Relaxed structures: Im-3m Na(111) on I4/mcm Ta2Si(112)

3 cells of Na(111) on 2 of Ta2Si(112), with [11-2] along [1-31]; the film is strained by −1.9% and −1.9% in the plane and +1.7% along its normal. The learned potential PET-MAD placed the film on the substrate, for up to three pairs of terminations. DFT then relaxed up to 6 Å on each side of the interface, with the rest of the substrate held and the rest of the film rigid, and the same atoms of each slab alone.

The interface (Na30Si24Ta48), relaxed in r2SCAN+rVV10:
102
Lattice="5.0281 8.7009 0 -5.0281 8.7009 0 0 0 38.4" pbc="T T F"
Ta -3.119 6.529 7.398
Ta 1.909 6.529 7.398
Si -1.759 4.323 7.532
Si -1.757 8.729 7.533
Si 3.271 8.729 7.533
Si -1.759 13.024 7.532
Ta 0.794 3.595 7.908
Ta -4.233 9.467 7.909
Ta 0.795 9.467 7.909
Ta 0.794 12.296 7.908
Ta -0.569 6.526 8.504
Ta -0.569 15.227 8.504
Ta -1.897 10.878 9.078
Ta 3.132 10.878 9.078
Si -0.648 4.337 9.926
Ta 1.904 5.105 9.906
Ta -3.125 7.948 9.899
Ta 1.904 7.948 9.899
Si -0.649 8.718 9.924
Si 4.379 8.718 9.924
Si -0.648 13.038 9.926
Ta 1.904 13.806 9.906
Ta 0.715 2.176 10.605
Ta 0.715 10.877 10.605
Ta -0.686 6.527 11.4
Ta -0.686 15.228 11.4
Ta -1.89 3.55 12.081
Si 0.619 4.347 12.072
Si -4.408 8.707 12.069
Si 0.62 8.707 12.069
Ta -1.889 9.499 12.083
Ta 3.139 9.499 12.083
Ta -1.89 12.251 12.081
Si 0.619 13.048 12.072
Ta -3.14 6.526 12.774
Ta 1.888 6.526 12.774
Ta 0.585 2.175 13.529
Ta 0.585 10.876 13.529
Si 1.884 4.357 14.25
Ta -0.628 5.106 14.252
Ta -0.628 7.945 14.251
Ta 4.4 7.945 14.251
Si -3.146 8.691 14.253
Si 1.884 8.694 14.251
Si 1.882 13.06 14.252
Ta -0.628 13.808 14.252
Ta -1.874 10.873 14.968
Ta 3.155 10.88 14.968
Ta -3.209 6.525 15.745
Ta 1.833 6.525 15.734
Ta 0.602 3.607 16.409
Si -1.889 4.372 16.446
Si -1.889 8.679 16.446
Si 3.148 8.687 16.437
Ta -4.42 9.44 16.418
Ta 0.602 9.445 16.409
Ta 0.608 12.312 16.418
Si -1.88 13.065 16.437
Ta -0.596 6.525 17.241
Ta -0.599 15.226 17.267
Ta -1.912 10.87 17.882
Ta 3.116 10.882 17.882
Ta 1.807 5.117 18.511
Ta 1.806 7.933 18.51
Ta -3.233 7.933 18.552
Ta 1.795 13.818 18.552
Si -0.664 4.367 18.716
Si -0.664 8.683 18.716
Si 4.353 8.718 18.747
Si -0.675 13.034 18.746
Ta 0.676 2.191 18.981
Ta 0.676 10.859 18.981
Na -0.492 6.525 20.642
Na -1.047 15.226 20.589
Na -1.917 9.947 20.995
Na 3.112 11.801 20.994
Na 0.016 0.574 21.822
Na 0.013 12.473 21.822
Na 1.378 4.073 21.959
Na 1.38 8.974 21.956
Na -3.138 6.52 22.464
Na 3.274 6.525 24.058
Na -1.789 3.461 24.22
Na -1.776 9.569 24.22
Na -0.158 6.514 24.993
Na -0.101 0.651 25.332
Na -0.109 12.391 25.332
Na 1.548 3.618 26.368
Na -3.48 6.518 26.368
Na 1.548 9.419 26.368
Na -1.802 3.619 27.638
Na 3.227 6.519 27.638
Na -1.802 9.42 27.638
Na -0.123 0.72 28.925
Na -0.123 6.52 28.925
Na -0.123 12.321 28.925
Na 1.56 3.626 29.922
Na -3.469 6.526 29.922
Na 1.56 9.427 29.922
Na -1.785 3.623 31.188
Na 3.243 6.523 31.188
Na -1.785 9.423 31.188

The strained slab of Im-3m Na(111) alone (Na30), relaxed in r2SCAN+rVV10:
30
Lattice="5.0281 8.7009 0 -5.0281 8.7009 0 0 0 24" pbc="T T F"
Na -1.843 3.576 6.625
Na 3.244 6.597 6.616
Na -1.872 9.38 6.64
Na -0.13 6.489 7.898
Na -0.179 12.335 7.882
Na -0.175 0.728 8.01
Na 1.54 3.615 8.867
Na -3.493 6.5 8.892
Na 1.47 9.434 8.895
Na -1.802 3.604 10.197
Na 3.194 6.525 10.189
Na -1.865 9.426 10.209
Na -0.156 0.702 11.526
Na -0.161 6.526 11.474
Na -0.137 12.329 11.465
Na 1.528 3.621 12.564
Na -3.5 6.521 12.564
Na 1.528 9.421 12.564
Na -1.821 3.622 13.834
Na 3.207 6.522 13.834
Na -1.821 9.422 13.834
Na -0.143 0.722 15.121
Na -0.143 6.523 15.121
Na -0.143 12.324 15.121
Na 1.54 3.629 16.118
Na -3.488 6.529 16.118
Na 1.54 9.43 16.118
Na -1.804 3.625 17.384
Na 3.224 6.526 17.384
Na -1.804 9.426 17.384

The interface (Na30Si24Ta48), relaxed in r2SCAN+rVV10:
102
Lattice="5.0281 8.7009 0 -5.0281 8.7009 0 0 0 38.4" pbc="T T F"
Ta -1.964 10.882 7.197
Ta 3.065 10.882 7.197
Ta -3.292 6.527 8.04
Ta 1.736 6.528 8.04
Si -1.799 4.441 8.226
Si -1.8 8.615 8.216
Si 3.228 8.615 8.216
Si -1.799 13.142 8.226
Ta 0.725 3.577 8.417
Ta -4.307 9.48 8.428
Ta 0.721 9.48 8.428
Ta 0.725 12.278 8.417
Ta -0.607 6.53 9.218
Ta -0.607 15.231 9.218
Ta -1.942 10.879 9.841
Ta 3.086 10.879 9.841
Si -0.63 4.324 10.559
Ta 1.909 5.104 10.57
Ta -3.12 7.946 10.565
Ta 1.908 7.946 10.565
Si -0.634 8.73 10.562
Si 4.394 8.73 10.562
Si -0.631 13.025 10.559
Ta 1.909 13.805 10.57
Ta 0.688 2.175 11.246
Ta 0.688 10.876 11.246
Ta -0.7 6.526 12.072
Ta -0.701 15.227 12.072
Ta -1.91 3.597 12.734
Si 0.604 4.351 12.734
Si -4.424 8.701 12.734
Si 0.604 8.701 12.734
Ta -1.91 9.454 12.734
Ta 3.118 9.454 12.734
Ta -1.91 12.298 12.734
Si 0.604 13.051 12.734
Ta -3.14 6.526 13.447
Ta 1.888 6.526 13.447
Ta 0.585 2.175 14.203
Ta 0.585 10.876 14.203
Si 1.858 4.355 14.918
Ta -0.656 5.107 14.921
Ta -0.656 7.945 14.921
Ta 4.376 7.946 14.919
Si -3.172 8.697 14.924
Si 1.858 8.696 14.918
Si 1.856 13.055 14.924
Ta -0.652 13.807 14.919
Ta -1.881 10.875 15.61
Ta 3.147 10.877 15.61
Ta -3.255 6.526 16.403
Ta 1.774 6.526 16.401
Ta 0.628 3.6 17.099
Si -1.883 4.375 17.087
Si -1.883 8.677 17.087
Si 3.151 8.677 17.078
Ta -4.4 9.448 17.12
Ta 0.629 9.451 17.099
Ta 0.628 12.305 17.119
Si -1.877 13.076 17.078
Ta -0.668 6.526 17.929
Ta -0.657 15.227 17.929
Ta -2.044 10.879 18.397
Ta 2.985 10.874 18.397
Ta 1.778 5.17 19.112
Ta 1.778 7.881 19.112
Ta 1.784 13.875 19.15
Ta -3.245 7.878 19.15
Si -0.708 4.306 19.341
Si -0.707 8.746 19.341
Si 4.289 8.73 19.356
Si -0.738 13.022 19.356
Na 0.702 2.106 20.527
Na 0.701 10.945 20.527
Na -0.393 6.525 21.19
Na -0.8 15.227 21.218
Na -1.73 3.547 22.024
Na -1.731 9.499 22.025
Na 2.22 4.233 22.456
Na 2.214 8.814 22.457
Na -3.243 6.52 22.809
Na 0.383 0.943 24.093
Na 0.387 12.094 24.098
Na 0.34 6.522 24.423
Na -1.21 15.219 25.343
Na -1.321 3.629 25.529
Na -1.326 9.411 25.53
Na 2.079 3.619 26.541
Na -2.949 6.519 26.541
Na 2.079 9.419 26.541
Na 0.406 0.717 27.81
Na 0.406 6.517 27.81
Na 0.405 12.318 27.81
Na -1.269 3.616 29.098
Na 3.76 6.516 29.098
Na -1.269 9.416 29.098
Na -2.936 6.513 30.095
Na 2.092 9.414 30.095
Na -2.936 12.314 30.095
Na 0.417 6.505 31.36
Na -4.611 9.405 31.36
Na 0.417 12.305 31.36

The interface (Na30Si24Ta48), relaxed in r2SCAN+rVV10:
102
Lattice="5.0281 8.7009 0 -5.0281 8.7009 0 0 0 38.4" pbc="T T F"
Si -1.731 4.392 7.328
Si -1.726 8.662 7.325
Si 3.303 8.662 7.325
Si -1.731 13.093 7.328
Ta 0.773 3.519 7.594
Ta -4.251 9.54 7.596
Ta 0.777 9.54 7.596
Ta 0.773 12.22 7.594
Ta -0.479 6.526 8.22
Ta -0.479 15.227 8.22
Ta -1.872 10.877 8.762
Ta 3.156 10.877 8.762
Ta 1.884 5.106 9.55
Ta -3.143 7.946 9.545
Ta 1.885 7.946 9.545
Ta 1.884 13.807 9.55
Si -0.645 4.323 9.587
Si -0.644 8.732 9.586
Si 4.384 8.732 9.586
Si -0.645 13.024 9.587
Ta 0.73 2.176 10.305
Ta 0.73 10.877 10.305
Ta -0.692 6.528 11.021
Ta -0.692 15.229 11.021
Ta -1.89 3.562 11.73
Si 0.62 4.359 11.732
Si -4.406 8.694 11.731
Si 0.622 8.694 11.731
Ta -1.889 9.488 11.732
Ta 3.139 9.488 11.732
Ta -1.89 12.262 11.73
Si 0.62 13.06 11.732
Ta -3.14 6.526 12.428
Ta 1.888 6.526 12.428
Ta 0.585 2.175 13.183
Ta 0.585 10.876 13.183
Si 1.868 4.351 13.896
Ta -0.646 5.104 13.896
Ta -0.646 7.948 13.896
Ta 4.382 7.948 13.896
Si -3.16 8.701 13.896
Si 1.868 8.701 13.896
Si 1.868 13.051 13.896
Ta -0.646 13.804 13.896
Ta -1.868 10.877 14.641
Ta 3.16 10.875 14.641
Ta -3.202 6.526 15.379
Ta 1.827 6.526 15.371
Ta 0.571 3.604 16.065
Si -1.926 4.375 16.114
Si -1.928 8.677 16.115
Si 3.099 8.673 16.113
Ta -4.46 9.445 16.062
Ta 0.57 9.448 16.065
Ta 0.569 12.307 16.062
Si -1.928 13.08 16.113
Ta -0.598 6.526 16.785
Ta -0.597 15.227 16.797
Ta -1.945 10.881 17.53
Ta 3.083 10.874 17.529
Ta 1.798 5.105 18.292
Ta 1.798 7.948 18.295
Ta -3.218 7.954 18.299
Ta 1.811 13.799 18.296
Si -0.719 4.283 18.386
Si 4.333 8.743 18.351
Si -0.72 8.769 18.383
Si -0.694 13.01 18.353
Ta 0.707 2.173 18.659
Ta 0.708 10.878 18.659
Ta -0.603 6.527 19.446
Ta -0.678 15.228 19.494
Na 3.054 9.711 20.724
Na -1.984 12.053 20.726
Na -2.947 6.52 21.334
Na -0.341 3.912 21.59
Na 1.796 6.531 21.57
Na -0.341 9.152 21.564
Na -3.879 9.367 21.579
Na 1.136 12.388 21.582
Na -0.465 15.253 23.129
Na -1.2 6.574 23.989
Na 3.202 9.704 24.093
Na -1.779 12.091 24.096
Na -3.364 9.26 25.193
Na 1.693 12.572 25.198
Na 1.853 6.546 25.464
Na 0.079 3.658 26.424
Na 0.079 9.458 26.424
Na 0.079 15.259 26.424
Na -1.595 6.556 27.694
Na 3.433 9.456 27.694
Na -1.595 12.357 27.694
Na 1.759 6.554 28.982
Na -3.269 9.455 28.982
Na 1.759 12.355 28.982
Na 0.091 3.652 29.979
Na 0.091 9.452 29.979
Na 0.091 15.253 29.979
Na -1.584 6.543 31.244
Na 3.444 9.444 31.244
Na -1.584 12.344 31.244
